Relaxed point defects in Hf7Pd8Sb4Sn4 (I-4m2)

Each is one defect in a periodic cell, named by the atoms that it adds and removes. Nearby atoms may have rearranged, and its site needn't be the most stable one. Unless it was free, the lattice is the bulk crystal's, which may come from another functional.

One Pd vacancy (Hf28Pd31Sb16Sn16, charge -2, atomic moments summing to 1.3 μB), relaxed in r2SCAN+rVV10:
91
Lattice="-8.8756 -8.8756 0 8.8756 -8.8756 0 0 0 12.6121" pbc="T T T"
Hf -4.437 -13.298 0.011
Hf 0.019 -13.33 0.006
Sb -2.168 -11.03 0.009
Sb 2.16 -11.034 0
Hf 4.449 -8.877 0.016
Sb -2.169 -6.724 0.009
Sb 2.159 -6.719 0
Hf -4.437 -4.456 0.01
Hf 0.019 -4.424 0.006
Sb -6.725 -10.941 0.071
Hf -4.595 -8.877 0.108
Sb -6.725 -6.812 0.071
Pd -2.217 -13.323 1.546
Pd 2.229 -13.312 1.547
Pd -2.217 -4.431 1.546
Pd 2.228 -4.441 1.547
Pd -2.316 -8.877 1.631
Pd 2.295 -8.877 1.624
Pd 6.606 -8.877 1.617
Hf -6.656 -10.964 3.042
Sn -8.785 -8.876 3.017
Hf -6.655 -6.79 3.043
Hf -2.238 -11.086 3.139
Hf 2.229 -11.1 3.146
Sn -4.556 -8.876 3.064
Sn -0.011 -8.877 3.072
Sn 4.448 -8.876 3.147
Hf -2.238 -6.668 3.138
Hf 2.229 -6.653 3.147
Hf -2.195 -15.545 3.151
Sn -4.442 -13.302 3.216
Sn 0.011 -13.324 3.151
Sn -4.442 -4.451 3.215
Sn 0.011 -4.43 3.152
Hf -2.195 -2.209 3.15
Pd -4.441 -11 4.67
Pd 4.446 -11.021 4.683
Pd -4.44 -6.753 4.671
Pd 4.446 -6.732 4.684
Pd 0.01 -15.542 4.756
Pd -0.001 -11.091 4.759
Pd 0 -6.663 4.758
Pd 0.01 -2.211 4.755
Sb -2.274 -15.472 6.303
Hf 0.008 -13.326 6.314
Sb -2.291 -11.157 6.297
Sb 2.282 -11.159 6.305
Sb -6.594 -11.146 6.295
Hf -8.86 -8.877 6.296
Hf -4.449 -8.876 6.283
Hf -0.003 -8.877 6.302
Hf 4.445 -8.877 6.296
Sb -6.594 -6.607 6.295
Sb -2.29 -6.597 6.297
Sb 2.282 -6.595 6.305
Hf 0.008 -4.428 6.314
Sb -2.273 -2.282 6.302
Pd -2.215 -8.877 7.846
Pd 2.208 -8.877 7.845
Pd 6.666 -8.877 7.847
Pd -2.139 -13.31 7.923
Pd 2.146 -13.324 7.927
Pd -6.662 -8.877 7.861
Pd -2.139 -4.444 7.922
Pd 2.147 -4.43 7.926
Sn -4.436 -13.31 9.394
Sn -4.436 -4.444 9.393
Hf -2.206 -15.529 9.463
Sn 0.002 -13.321 9.464
Hf -6.648 -11.091 9.485
Hf -2.222 -11.099 9.472
Hf 2.218 -11.105 9.463
Sn -4.436 -8.877 9.469
Sn -0.002 -8.877 9.526
Sn 4.435 -8.877 9.455
Hf -6.648 -6.663 9.484
Hf -2.223 -6.655 9.472
Hf 2.219 -6.649 9.463
Sn 0.002 -4.433 9.464
Hf -2.205 -2.225 9.463
Sn -0.001 -0.002 9.519
Pd 0.014 -15.468 11.006
Pd -0.001 -11.176 10.998
Pd -0.001 -6.578 10.997
Pd 0.014 -2.286 11.007
Pd -4.438 -11.094 11.076
Pd 4.441 -11.104 11.066
Pd -4.439 -6.659 11.076
Pd 4.441 -6.651 11.066
Sb 6.714 -6.714 12.61
Sb -2.162 -2.163 12.61

One Sn vacancy (Hf28Pd32Sb16Sn15, charge +2), relaxed in r2SCAN+rVV10:
91
Lattice="-8.8756 -8.8756 0 8.8756 -8.8756 0 0 0 12.6121" pbc="T T T"
Sb -2.147 -15.576 0.004
Sb 2.131 -15.58 0.012
Sb -2.147 -2.178 0.003
Sb 2.131 -2.174 0.011
Hf -4.521 -8.877 0.054
Hf 4.524 -8.877 0.051
Pd -2.234 -13.297 1.535
Pd 2.233 -13.295 1.537
Pd -2.234 -4.457 1.534
Pd 2.233 -4.459 1.537
Pd -2.347 -8.877 1.64
Pd 2.346 -8.876 1.639
Pd 6.669 -8.877 1.648
Pd -6.67 -8.876 1.656
Sn 0 -13.33 3.122
Sn -0.001 -8.877 3.06
Sn 0 -4.424 3.121
Hf -2.243 -15.49 3.161
Hf 2.255 -15.486 3.16
Hf -2.225 -11.091 3.154
Hf 2.233 -11.089 3.151
Sn -4.493 -8.876 3.181
Sn 4.493 -8.877 3.178
Hf -2.225 -6.663 3.155
Hf 2.233 -6.664 3.152
Sn -4.435 -4.44 3.216
Sn 4.44 -4.438 3.217
Hf -2.242 -2.264 3.16
Hf 2.255 -2.267 3.159
Pd 0.002 -15.619 4.7
Pd 0.003 -11.104 4.747
Pd -4.433 -11.022 4.688
Pd 4.434 -11.023 4.683
Pd -4.432 -6.731 4.689
Pd 4.434 -6.73 4.684
Pd 0.003 -6.649 4.747
Pd 0.002 -2.134 4.699
Hf 0 -13.377 6.269
Sb -2.269 -11.163 6.301
Sb 2.27 -11.163 6.303
Sb -6.596 -11.124 6.295
Sb 6.593 -11.13 6.291
Hf -4.423 -8.877 6.312
Hf 0.004 -8.877 6.295
Hf 4.432 -8.877 6.306
Sb -6.596 -6.63 6.295
Sb -2.269 -6.592 6.301
Sb 2.27 -6.591 6.303
Sb 6.593 -6.625 6.292
Hf 0 -4.377 6.269
Hf -8.872 -8.877 6.359
Pd -2.209 -8.878 7.848
Pd 2.208 -8.877 7.84
Pd -2.131 -13.325 7.906
Pd 2.128 -13.33 7.906
Pd -6.662 -8.877 7.868
Pd 6.662 -8.877 7.865
Pd -2.131 -4.429 7.905
Pd 2.128 -4.424 7.906
Sn -0.003 -13.304 9.448
Sn -4.44 -4.44 9.377
Sn -0.003 -4.449 9.447
Sn 4.436 -4.439 9.377
Hf -2.212 -15.527 9.457
Hf 2.212 -15.525 9.464
Hf -2.219 -11.102 9.459
Hf 2.221 -11.104 9.455
Sn -4.436 -8.877 9.472
Sn 0.002 -8.877 9.515
Sn 4.429 -8.877 9.465
Hf -2.219 -6.652 9.458
Hf 2.221 -6.65 9.455
Hf -2.213 -2.228 9.457
Hf 2.212 -2.229 9.464
Sn -0.002 -0.002 9.547
Pd -0.005 -15.447 10.991
Pd -0.002 -11.163 10.99
Pd -0.001 -6.589 10.989
Pd -0.005 -2.308 10.991
Pd -4.454 -11.098 11.081
Pd 4.45 -11.097 11.072
Pd -4.454 -6.657 11.08
Pd 4.45 -6.658 11.073
Hf 0.001 -13.292 12.597
Sb -2.173 -11.016 12.607
Sb 2.168 -11.013 12.602
Sb -2.172 -6.739 12.606
Sb 2.168 -6.741 12.602
Hf 0.001 -4.461 12.596
Hf -4.437 -4.437 12.606
Hf 4.438 -4.442 12.606

One Sn vacancy (Hf28Pd32Sb16Sn15, charge -2), relaxed in r2SCAN+rVV10:
91
Lattice="-8.8756 -8.8756 0 8.8756 -8.8756 0 0 0 12.6121" pbc="T T T"
Hf 4.449 -8.865 0.008
Sb -6.709 -6.721 0.005
Sb 6.709 -6.717 0.005
Sb -2.143 -2.165 0.007
Pd -2.228 -13.311 1.532
Pd 2.231 -13.317 1.546
Pd -2.227 -4.45 1.539
Pd 2.226 -4.446 1.532
Pd -6.573 -8.889 1.62
Pd -2.294 -8.89 1.595
Pd 2.293 -8.889 1.602
Pd 6.576 -8.889 1.628
Sn -0.005 -13.318 3.141
Hf -6.652 -11.095 3.149
Hf -2.221 -11.099 3.146
Sn -4.437 -8.873 3.15
Sn -0.005 -8.877 3.071
Sn 4.428 -8.891 3.149
Hf 2.223 -6.668 3.14
Hf 6.661 -6.66 3.149
Sn -0.003 -4.442 3.147
Sn 0 -0.008 3.082
Hf 2.214 -11.102 3.15
Hf -6.657 -6.662 3.152
Hf -2.233 -6.675 3.152
Sn -4.438 -4.444 3.219
Sn 4.438 -4.44 3.21
Hf -2.224 -2.223 3.16
Pd -0.003 -11.083 4.749
Pd -4.45 -11.013 4.676
Pd 4.421 -11.03 4.698
Pd -4.454 -6.729 4.704
Pd 4.43 -6.742 4.664
Pd 0.006 -15.544 4.757
Pd -0.008 -6.665 4.754
Pd -0.002 -2.218 4.766
Hf 0.005 -17.744 6.31
Sb 2.25 -15.449 6.344
Sb -2.287 -11.15 6.291
Sb -6.6 -11.15 6.306
Sb 2.242 -11.139 6.316
Hf -4.439 -8.877 6.309
Hf 0.002 -8.879 6.3
Hf 4.455 -8.871 6.295
Sb -2.284 -6.602 6.304
Sb 2.279 -6.583 6.289
Sb 6.595 -6.609 6.291
Hf -0.007 -4.44 6.321
Sb -2.284 -2.283 6.306
Hf -0.029 -13.311 6.366
Pd -6.666 -8.868 7.847
Pd -2.205 -8.883 7.847
Pd 6.681 -8.88 7.839
Pd 2.225 -8.848 7.832
Pd -2.137 -13.325 7.898
Pd -2.165 -4.444 7.931
Pd 2.134 -4.434 7.92
Pd 2.085 -13.261 7.974
Sn -4.429 -13.313 9.377
Sn 4.405 -13.311 9.408
Hf -2.117 -11.212 9.421
Hf 2.12 -15.454 9.494
Hf -2.109 -15.434 9.453
Hf -6.644 -11.092 9.457
Hf 2.26 -11.046 9.462
Sn -8.871 -8.876 9.525
Sn -4.437 -8.881 9.453
Sn 0.005 -8.895 9.499
Sn 4.479 -8.834 9.451
Hf -2.228 -6.669 9.455
Hf 2.233 -6.644 9.458
Sn -0.008 -4.446 9.453
Hf -2.205 -2.215 9.453
Pd 0.054 -11.194 10.95
Pd -0.006 -15.468 11.013
Pd -0.003 -6.6 10.98
Pd 0.008 -2.308 10.988
Pd -4.421 -11.109 11.061
Pd 4.466 -11.089 11.071
Pd -4.439 -6.647 11.061
Pd 4.443 -6.636 11.069
Hf 0.012 -13.335 12.518
Hf -4.422 -13.314 12.6
Sb -2.134 -11.06 12.572
Sb 2.175 -11.067 12.597
Sb -6.708 -11.041 12.602
Hf -4.436 -8.882 12.606
Sb -2.162 -6.72 12.604
Sb 2.16 -6.725 12.598
Hf -4.438 -4.439 12.609
Hf 0.006 -4.449 12.595

One interstitial Sn atom (Hf28Pd32Sb16Sn17, charge -2, atomic moments summing to 1.4 μB), loosely relaxed in r2SCAN+rVV10:
93
Lattice="-8.8756 -8.8756 0 8.8756 -8.8756 0 0 0 12.6121" pbc="T T T"
Sb 2.159 -6.711 0.002
Hf 0.007 -4.451 0.007
Sb 2.159 -2.192 0.004
Sb 2.032 -10.812 0.06
Sb -6.861 -6.98 0.07
Hf -4.224 -4.445 0.139
Pd -2.243 -13.326 1.534
Pd 2.213 -13.319 1.517
Pd 2.25 -4.452 1.548
Pd -2.286 -8.889 1.622
Pd 6.591 -8.884 1.624
Pd -2.104 -4.451 1.643
Pd -6.59 -9.008 1.686
Pd 2.29 -8.776 1.677
Sn 0 -13.323 3.117
Hf -2.212 -11.102 3.13
Hf 2.232 -11.105 3.122
Sn -4.425 -8.884 3.149
Sn 0.001 -8.872 3.081
Sn 4.451 -8.89 3.148
Hf -6.641 -6.671 3.124
Hf 6.663 -6.674 3.132
Hf -2.2 -2.238 3.15
Sn -0.001 -0.032 3.088
Sn -4.414 -13.327 3.222
Hf -2.202 -6.664 3.15
Hf 2.244 -6.629 3.187
Sn 0.059 -4.452 3.191
Hf 2.243 -2.278 3.191
Sn -4.451 -4.451 3.253
Pd 0.002 -15.547 4.728
Pd 0.002 -11.098 4.73
Pd -4.416 -11.029 4.681
Pd 4.445 -11.026 4.687
Pd -4.426 -6.749 4.69
Pd 4.458 -6.747 4.683
Pd 0.018 -6.683 4.775
Pd 0.018 -2.223 4.777
Hf -0.037 -13.325 6.274
Sb 2.271 -11.16 6.26
Sb -2.271 -11.143 6.283
Hf -4.437 -8.886 6.287
Hf -0.008 -8.888 6.291
Hf 4.439 -8.891 6.286
Sb -6.604 -6.617 6.261
Sb -2.268 -6.608 6.29
Sb 2.303 -6.598 6.306
Sb 6.602 -6.631 6.283
Hf 0.059 -4.452 6.299
Sb -2.268 -2.295 6.287
Sb 2.304 -2.307 6.306
Hf -0.009 -0.014 6.289
Pd 2.082 -13.326 7.848
Pd -6.679 -8.92 7.813
Pd -2.226 -8.875 7.843
Pd 2.198 -8.864 7.814
Pd 6.648 -8.903 7.842
Pd -2.053 -4.451 7.849
Pd -2.212 -13.325 7.871
Pd 2.156 -4.453 7.933
Sn -4.359 -4.445 9.094
Sn -0.101 -13.328 9.391
Hf -2.251 -11.104 9.432
Hf 2.167 -11.061 9.386
Sn -4.458 -8.878 9.438
Sn 4.418 -8.898 9.439
Hf -6.712 -6.723 9.38
Hf 6.621 -6.674 9.431
Sn 4.421 -4.45 9.404
Sn -0.023 -8.861 9.506
Hf -2.219 -6.663 9.464
Hf 2.216 -6.669 9.46
Sn 0.009 -4.451 9.468
Hf -2.214 -2.238 9.465
Hf 2.216 -2.235 9.46
Sn -0.026 -0.045 9.506
Pd -0.069 -15.504 10.945
Pd -0.063 -11.155 10.944
Pd 4.387 -11.119 11.021
Pd -4.482 -6.655 11.019
Pd 0.014 -6.595 10.987
Pd 0.018 -2.308 10.991
Sn 2.479 -13.344 11.145
Pd -4.45 -11.094 11.056
Pd 4.426 -6.679 11.057
Hf -0.045 -13.327 12.581
Sb -2.18 -11.028 12.599
Sb 6.722 -11.009 12.584
Hf -4.444 -8.865 12.61
Hf 4.436 -8.908 12.61
Sb -2.157 -6.762 12.585
Sb 6.692 -6.747 12.601
Hf 4.436 -4.45 12.596

One interstitial Sn atom (Hf28Pd32Sb16Sn17, charge -1, atomic moments summing to 0.7 μB), loosely relaxed in r2SCAN+rVV10:
93
Lattice="-8.8756 -8.8756 0 8.8756 -8.8756 0 0 0 12.6121" pbc="T T T"
Sb 2.039 -10.815 0.048
Sb 2.158 -6.714 0.002
Hf 0.011 -4.452 0.008
Sb 2.163 -2.19 0.002
Sb -6.868 -6.983 0.06
Hf -4.216 -4.444 0.14
Pd -2.243 -13.324 1.531
Pd 2.208 -13.317 1.516
Pd 2.25 -4.452 1.546
Pd -2.287 -8.885 1.623
Pd 6.592 -8.885 1.625
Pd -2.101 -4.451 1.641
Pd -6.581 -8.998 1.681
Pd 2.297 -8.79 1.672
Sn -0.002 -13.323 3.119
Hf -2.215 -11.101 3.132
Hf 2.239 -11.103 3.129
Sn 0.004 -8.871 3.084
Hf -6.644 -6.669 3.126
Hf 6.664 -6.672 3.134
Sn 0.003 -0.028 3.089
Sn -4.415 -13.327 3.221
Sn -4.423 -8.888 3.152
Sn 4.455 -8.891 3.151
Hf -2.198 -6.663 3.152
Hf 2.246 -6.632 3.184
Sn 0.061 -4.452 3.193
Hf 2.244 -2.274 3.188
Hf -2.198 -2.239 3.151
Sn 4.424 -13.325 3.251
Pd 0.002 -15.547 4.73
Pd 0.002 -11.097 4.732
Pd -4.419 -11.032 4.681
Pd 4.445 -11.028 4.686
Pd -4.427 -6.75 4.685
Pd 4.456 -6.747 4.682
Pd 0.017 -6.683 4.776
Pd 0.016 -2.221 4.777
Hf -0.037 -13.325 6.275
Sb 2.271 -11.161 6.262
Sb -2.275 -11.145 6.282
Hf -4.437 -8.888 6.284
Hf -0.008 -8.887 6.289
Hf 4.441 -8.89 6.285
Sb -6.607 -6.616 6.257
Sb -2.266 -6.605 6.287
Sb 2.301 -6.598 6.305
Sb 6.602 -6.629 6.281
Hf 0.053 -4.451 6.302
Sb -2.27 -2.299 6.287
Sb 2.302 -2.305 6.304
Hf -0.009 -0.013 6.288
Pd -6.679 -8.913 7.811
Pd -2.222 -8.872 7.842
Pd 2.197 -8.868 7.814
Pd 6.65 -8.905 7.84
Pd -2.212 -13.324 7.87
Pd 2.084 -13.325 7.853
Pd -2.063 -4.451 7.866
Pd 2.152 -4.452 7.932
Sn -4.366 -4.444 9.119
Sn -0.105 -13.329 9.392
Hf -2.253 -11.104 9.43
Hf 2.156 -11.062 9.387
Sn -4.458 -8.879 9.436
Sn 4.417 -8.898 9.438
Hf -6.722 -6.724 9.381
Hf 6.621 -6.674 9.428
Sn 4.42 -4.45 9.402
Sn -0.021 -8.863 9.506
Hf -2.208 -6.664 9.469
Hf 2.22 -6.668 9.46
Sn 0.012 -4.451 9.472
Hf -2.208 -2.234 9.468
Hf 2.218 -2.234 9.458
Sn -0.024 -0.043 9.505
Pd -0.072 -15.505 10.942
Pd -0.067 -11.152 10.944
Pd 4.379 -11.122 11.019
Pd -4.489 -6.656 11.017
Pd 0.015 -6.597 10.987
Pd 0.019 -2.307 10.991
Pd -4.449 -11.097 11.054
Pd 4.428 -6.678 11.058
Sn 2.477 -13.352 11.163
Hf -0.051 -13.329 12.578
Sb -2.186 -11.027 12.598
Sb 6.72 -11.005 12.578
Hf -4.44 -8.872 12.607
Hf 4.443 -8.903 12.61
Sb -2.156 -6.764 12.578
Sb 6.695 -6.746 12.601
Hf 4.436 -4.45 12.595

One interstitial Sn atom (Hf28Pd32Sb16Sn17, charge -3, atomic moments summing to 0.7 μB), loosely relaxed in r2SCAN+rVV10:
93
Lattice="-8.8756 -8.8756 0 8.8756 -8.8756 0 0 0 12.6121" pbc="T T T"
Sb 2.157 -6.709 0.001
Hf 0.004 -4.452 0.002
Sb 2.162 -2.195 0.001
Sb 2.033 -10.796 0.057
Sb -6.875 -7.003 0.071
Hf -4.223 -4.445 0.138
Pd -2.247 -13.323 1.537
Pd 2.22 -13.316 1.522
Pd 2.25 -4.452 1.549
Pd -2.287 -8.884 1.622
Pd 6.593 -8.884 1.624
Pd -2.099 -4.451 1.646
Pd -6.594 -9.024 1.693
Pd 2.283 -8.764 1.682
Sn -0.001 -13.323 3.116
Hf -2.214 -11.1 3.126
Hf 2.235 -11.105 3.115
Sn -4.428 -8.884 3.147
Sn -0.001 -8.869 3.084
Sn 4.45 -8.895 3.146
Hf -6.648 -6.667 3.11
Hf 6.665 -6.673 3.129
Hf -2.203 -2.24 3.15
Sn -0.001 -0.029 3.088
Sn -4.413 -13.328 3.224
Hf -2.203 -6.66 3.15
Hf 2.244 -6.625 3.19
Sn 0.06 -4.452 3.191
Hf 2.244 -2.282 3.194
Sn -4.444 -4.449 3.258
Pd 0.002 -15.544 4.726
Pd 0.002 -11.099 4.727
Pd -4.413 -11.031 4.682
Pd 4.444 -11.027 4.691
Pd -4.429 -6.75 4.689
Pd 4.461 -6.748 4.684
Pd 0.02 -6.683 4.776
Pd 0.021 -2.222 4.778
Hf -0.036 -13.325 6.275
Sb 2.271 -11.158 6.261
Sb -2.27 -11.144 6.283
Hf -4.439 -8.885 6.285
Hf -0.009 -8.888 6.291
Hf 4.438 -8.894 6.288
Sb -6.607 -6.619 6.255
Sb -2.268 -6.606 6.286
Sb 2.305 -6.599 6.307
Sb 6.608 -6.632 6.284
Hf 0.061 -4.451 6.295
Sb -2.271 -2.298 6.286
Sb 2.307 -2.306 6.306
Hf -0.01 -0.012 6.29
Pd 2.085 -13.326 7.847
Pd -6.677 -8.92 7.812
Pd -2.227 -8.874 7.844
Pd 2.198 -8.862 7.816
Pd 6.646 -8.903 7.843
Pd -2.049 -4.451 7.837
Pd -2.211 -13.325 7.872
Pd 2.158 -4.453 7.933
Sn -4.354 -4.444 9.095
Sn -0.099 -13.33 9.394
Hf -2.252 -11.103 9.433
Hf 2.169 -11.065 9.388
Sn -4.458 -8.877 9.437
Sn 4.417 -8.901 9.44
Hf -6.708 -6.723 9.382
Hf 6.622 -6.675 9.431
Sn 4.421 -4.45 9.406
Sn -0.023 -8.863 9.507
Hf -2.219 -6.656 9.464
Hf 2.217 -6.67 9.462
Sn 0.007 -4.451 9.468
Hf -2.221 -2.243 9.464
Hf 2.214 -2.232 9.46
Sn -0.025 -0.044 9.506
Pd -0.068 -15.505 10.942
Pd -0.064 -11.153 10.945
Pd 4.389 -11.124 11.021
Pd -4.476 -6.656 11.016
Pd 0.017 -6.6 10.986
Pd 0.019 -2.304 10.991
Pd -4.45 -11.093 11.052
Pd 4.427 -6.68 11.057
Sn 2.47 -13.353 11.156
Hf -0.043 -13.33 12.589
Sb -2.184 -11.023 12.599
Sb 6.72 -11.014 12.583
Hf -4.452 -8.861 12.607
Hf 4.432 -8.912 12.61
Sb -2.156 -6.754 12.582
Sb 6.697 -6.749 12.602
Hf 4.436 -4.449 12.594

One interstitial Sb atom (Hf28Pd32Sb17Sn16, charge -3), loosely relaxed in r2SCAN+rVV10:
93
Lattice="-8.8756 -8.8756 0 8.8756 -8.8756 0 0 0 12.6121" pbc="T T T"
Hf 4.431 -4.435 0.001
Sb 2.133 -2.19 0
Pd -2.222 -13.325 1.541
Pd 2.197 -13.295 1.522
Pd 2.19 -4.459 1.537
Pd -6.597 -8.93 1.637
Pd -2.268 -8.949 1.647
Pd 2.292 -8.854 1.613
Pd 6.573 -8.892 1.599
Sb -4.247 -6.297 1.61
Pd -2.244 -4.386 1.569
Sn 0.008 -13.32 3.148
Hf 2.218 -11.091 3.149
Sn 0.025 -8.907 3.101
Sn 4.434 -8.862 3.135
Hf 2.224 -6.663 3.145
Hf 6.671 -6.674 3.127
Sn -0.039 -4.457 3.149
Sn -0.023 -0.033 3.08
Hf 2.202 -15.536 3.159
Hf -2.21 -11.126 3.164
Hf 6.617 -11.095 3.166
Sn -4.448 -8.979 3.204
Sn 4.427 -4.452 3.185
Hf 2.2 -2.255 3.157
Hf -2.141 -6.728 3.28
Sn 4.33 -13.202 3.682
Pd -4.448 -11.095 4.718
Pd 4.455 -6.711 4.662
Pd -0.02 -15.553 4.765
Pd 0.003 -11.106 4.772
Pd 4.436 -10.871 4.807
Pd -4.448 -6.821 4.794
Pd 0.086 -6.67 4.812
Pd -0.017 -2.235 4.764
Sb -2.273 -15.447 6.286
Hf 0.008 -13.322 6.304
Sb -2.271 -11.164 6.306
Sb 2.274 -11.132 6.318
Sb 6.599 -11.133 6.322
Hf -4.435 -8.933 6.34
Hf 0.016 -8.885 6.312
Hf 4.448 -8.788 6.328
Sb -6.622 -6.623 6.331
Sb 2.323 -6.552 6.304
Hf 0.008 -4.443 6.317
Sb 2.256 -2.284 6.309
Hf 0.001 -0.003 6.3
Sb -2.262 -6.628 6.352
Pd 2.222 -8.842 7.83
Pd 6.679 -8.85 7.834
Pd -2.142 -13.298 7.914
Pd 2.132 -13.31 7.899
Pd -6.676 -8.898 7.866
Pd -2.204 -8.907 7.861
Pd -2.127 -4.425 7.904
Pd 2.153 -4.409 7.925
Sn 4.438 -13.293 9.302
Sn -4.432 -13.277 9.384
Sn 0.001 -13.312 9.446
Hf 2.221 -11.076 9.432
Sn 4.449 -8.83 9.424
Hf 2.292 -6.636 9.407
Hf 6.63 -6.632 9.422
Hf -2.219 -2.218 9.438
Hf 2.206 -15.531 9.457
Hf -2.209 -11.101 9.473
Sn -4.44 -8.893 9.457
Sn 0.024 -8.892 9.498
Sn 8.858 -8.889 9.526
Hf -2.207 -6.662 9.454
Sn 0.004 -4.443 9.451
Hf 2.199 -2.219 9.489
Pd -0.091 -15.469 10.931
Pd 0.159 -6.622 10.884
Pd 0.002 -11.174 10.982
Pd 4.436 -10.995 10.96
Pd -4.462 -6.65 10.981
Pd -0.031 -2.314 11.003
Pd -4.445 -11.102 11.077
Pd 4.453 -6.622 11.058
Hf 4.358 -13.206 12.42
Sb -1.908 -6.939 12.425
Sb 1.968 -15.705 12.53
Hf 0.017 -13.327 12.604
Sb -2.161 -11.058 12.605
Sb 6.665 -11.063 12.601
Sb 2.153 -10.994 12.595
Hf 4.432 -8.866 12.6
Hf -4.435 -8.84 12.606
Sb 2.179 -6.716 12.593
Sb 6.714 -6.724 12.604
Hf -0.062 -4.496 12.595

One interstitial Sb atom (Hf28Pd32Sb17Sn16, charge -2, atomic moments summing to 0.7 μB), relaxed in r2SCAN+rVV10:
93
Lattice="-8.8756 -8.8756 0 8.8756 -8.8756 0 0 0 12.6121" pbc="T T T"
Hf -4.435 -8.848 0.002
Hf 4.431 -4.435 0.002
Sb 2.13 -2.19 0.001
Pd -2.221 -13.325 1.537
Pd 2.196 -13.315 1.523
Pd 2.191 -4.46 1.533
Pd -6.6 -8.927 1.633
Pd -2.272 -8.949 1.646
Pd 2.295 -8.855 1.607
Pd 6.574 -8.893 1.6
Sb -4.223 -6.289 1.612
Pd -2.236 -4.388 1.576
Hf 2.213 -11.089 3.148
Sn 0.025 -8.907 3.097
Sn 4.433 -8.858 3.133
Hf 2.225 -6.663 3.146
Hf 6.667 -6.672 3.129
Sn -0.023 -0.031 3.082
Sn 0.006 -13.323 3.151
Hf -2.21 -11.126 3.167
Hf 6.625 -11.092 3.166
Sn -4.449 -8.979 3.206
Hf -6.67 -6.673 3.167
Sn -0.033 -4.458 3.153
Sn 4.428 -4.452 3.185
Hf 2.202 -2.255 3.156
Hf -2.135 -6.731 3.29
Sn 4.324 -13.206 3.678
Pd -4.448 -11.094 4.718
Pd 4.455 -6.711 4.662
Pd -0.018 -15.553 4.764
Pd 0.003 -11.105 4.771
Pd 4.435 -10.873 4.793
Pd -4.45 -6.82 4.795
Pd 0.087 -6.671 4.814
Pd -0.017 -2.231 4.763
Sb -2.275 -15.448 6.288
Hf 0.004 -13.319 6.303
Sb -2.272 -11.164 6.306
Sb 2.273 -11.134 6.313
Sb 6.6 -11.131 6.32
Hf -4.436 -8.934 6.339
Hf 0.016 -8.885 6.313
Hf 4.449 -8.791 6.324
Sb -6.622 -6.621 6.327
Sb 2.324 -6.556 6.306
Hf 0.01 -4.443 6.319
Sb 2.255 -2.284 6.308
Hf 0.001 -0.005 6.301
Sb -2.263 -6.627 6.352
Pd 6.679 -8.852 7.836
Pd 2.224 -8.849 7.83
Pd -2.143 -13.3 7.916
Pd 2.129 -13.309 7.896
Pd -6.678 -8.895 7.864
Pd -2.206 -8.906 7.861
Pd -2.129 -4.422 7.903
Pd 2.154 -4.41 7.926
Sn 4.435 -13.3 9.302
Hf 2.205 -15.526 9.446
Sn -4.432 -13.28 9.385
Sn 0 -13.304 9.445
Hf 2.219 -11.077 9.433
Sn 4.45 -8.83 9.426
Hf -2.21 -6.662 9.447
Hf 2.289 -6.637 9.406
Hf 6.634 -6.633 9.425
Sn 0.002 -4.439 9.449
Hf -2.218 -2.217 9.44
Hf -2.212 -11.098 9.471
Sn -4.442 -8.893 9.458
Sn 0.023 -8.889 9.497
Sn 8.858 -8.887 9.531
Hf 2.199 -2.22 9.486
Pd -0.077 -15.46 10.937
Pd 0.151 -6.615 10.883
Pd -0.004 -11.168 10.983
Pd 4.434 -10.999 10.967
Pd -4.475 -6.654 10.987
Pd -0.032 -2.315 11.005
Pd -4.447 -11.101 11.079
Pd 4.453 -6.623 11.06
Hf 4.356 -13.207 12.419
Sb -1.915 -6.953 12.415
Sb 1.988 -15.686 12.532
Hf 0.014 -13.317 12.599
Sb -2.164 -11.057 12.606
Sb 6.671 -11.059 12.603
Sb 2.143 -11.003 12.6
Hf 4.435 -8.865 12.601
Sb 2.179 -6.715 12.59
Sb 6.713 -6.723 12.602
Hf -0.06 -4.494 12.598
